Relaxed point defects in InN (P63mc)

Each is one defect in a periodic cell, named by the atoms that it adds and removes. Nearby atoms may have rearranged, and its site needn't be the most stable one. Unless it was free, the lattice is the bulk crystal's, which may come from another functional.

One interstitial N atom (In36N37, charge -1), loosely relaxed in r2SCAN:
73
Lattice="10.6426 0 0 5.3213 9.2168 0 0 0 11.4443" pbc="T T T"
In 7.113 2.046 0.02
In 3.794 2.203 0.034
In 5.339 5.139 0.024
In 8.885 5.128 0.013
In 12.417 5.082 0.01
In 10.621 8.195 0.018
In 14.188 8.176 0.003
N 1.44 0.837 0.144
In 7.042 7.973 0.146
In 10.41 2.11 0.165
N 7.076 2.041 2.186
N 3.601 2.075 2.173
N 5.312 5.111 2.194
N 8.859 5.12 2.183
N 12.397 5.1 2.183
N 10.621 8.178 2.187
N 14.174 8.178 2.177
N 10.517 2.094 2.319
N 7.073 8.074 2.308
In 1.753 1.012 2.615
In 5.318 1.003 2.885
In 8.803 0.986 2.937
In 3.535 4.1 2.882
In 7.09 4.092 2.869
In 10.617 4.127 2.929
In 5.267 7.134 2.937
In 8.876 7.138 2.934
In 12.398 7.151 2.861
N 1.775 1.025 4.895
N 5.333 1.007 5.045
N 3.542 4.11 5.04
N 7.101 4.09 5.04
N 12.402 7.157 5.034
N 8.84 0.996 5.09
N 10.633 4.109 5.083
N 8.878 7.15 5.094
N 5.29 7.156 5.095
In 3.531 2.037 5.645
In 10.656 2.026 5.655
In 5.326 5.103 5.742
In 7.087 8.217 5.658
In 7.084 2.053 5.753
In 8.859 5.109 5.786
In 12.414 5.121 5.755
In 10.647 8.184 5.757
In 14.16 8.17 5.774
N 10.623 2.022 7.836
N 3.579 2.059 7.802
N 7.077 8.184 7.849
N 7.087 2.043 7.912
N 5.326 5.1 7.899
N 8.865 5.102 7.948
N 12.401 5.103 7.921
N 10.633 8.177 7.926
N 14.158 8.166 7.937
In 1.793 1.032 8.464
In 5.301 1.018 8.575
In 8.864 1.01 8.571
In 10.643 4.041 8.599
In 3.542 4.074 8.576
In 7.084 4.081 8.62
In 12.392 7.141 8.639
In 5.315 7.152 8.566
In 8.838 7.17 8.585
N 2.152 1.373 10.512
N 5.402 1.004 10.74
N 8.821 0.994 10.735
N 3.589 4.194 10.733
N 5.285 7.136 10.725
N 7.106 4.096 10.791
N 10.63 4.069 10.774
N 12.389 7.146 10.801
N 8.849 7.171 10.758
